Cs4Se2TeS3 (P1)

Cs4Se2TeS3 was modelled from Cs2SeS2 (Cmc21; itself a constructed crystal) by replacing 25% of the S by Te in an ordered pattern.

Method
Structure relaxed by HSE06 in the program VASP. Relaxed separately: r2SCAN (VASP) and the machine-learned potential MACE-MPA-0.

Computing times, on virtual CPUs of a shared AMD EPYC server
Method | k-points | One run
HSE06 (VASP) | 3×3×2 | 7.8 min on 8 CPUs
r2SCAN (VASP) | 4×4×3 | 5.3 min on 2 CPUs
rSCAN (VASP) | 4×4×3 | 12 min on 1 CPU
HSEsol (VASP) | 2×2×2 | 4.4 min on 4 CPUs
MACE-MPA-0 | n/a | under 1 s on 1 CPU
One run is the wall time to compute the 10-atom cell from scratch, at fixed geometry with those k-points, plus any analysis of its bands, orbitals and charges, which differs between methods. Semilocal runs correct the energies, forces and stresses of HSE06 (VASP) for a coarse k-mesh, and a single run's time leaves them out.

Spin-orbit coupling is left out of the properties listed below, though the crystal holds Te. The formation energy's elemental references include the S8 molecule. The HSE06 k-mesh is coarse, which can put its gap about 0.05 eV off.

Structure
The crystal is triclinic (P1). Its primitive cell in extended XYZ format, in Å:
10
Lattice="0.107 5.7665 -4.0654 0.043 -5.7313 -4.0142 -8.5038 -0.0467 0.1576" pbc="T T T"
Te -2.808 1.927 -5.927
S -7.057 -1.908 -2.157
S -2.798 1.793 -2.112
S -6.996 -1.87 -5.681
Se -1.487 2.418 -3.775
Se -5.761 -2.356 -3.901
Cs -4.249 4.786 -3.971
Cs -8.346 -4.897 -3.985
Cs -6.122 1.169 -3.877
Cs -1.632 -1.148 -4.122

Properties
Band gap (eV): HSE06 gives 1.84, r2SCAN gives 1.11
Formation energy (eV/atom): HSE06 gives −0.869, r2SCAN gives −0.962, MACE-MPA-0 gives −0.810
Volume per atom (Å³): HSE06 gives 39.48, r2SCAN gives 38.53, MACE-MPA-0 gives 40.39
Bulk modulus (GPa): MACE-MPA-0 gives 12
Harmonic-mean electron mass (m_e): r2SCAN gives 0.586

In HSE06 the gap is nearly direct. PBEsol in the program GPAW disagrees on the volume per atom, giving 35.55 Å³.

Stability
At 0 K, MACE-MPA-0 finds no imaginary vibration in a supercell of 80 atoms. Its HSE06 energy of mixing from Cs2SeS2 and Cs2SeTe2 in the Cmc21 structure is +13 meV/atom.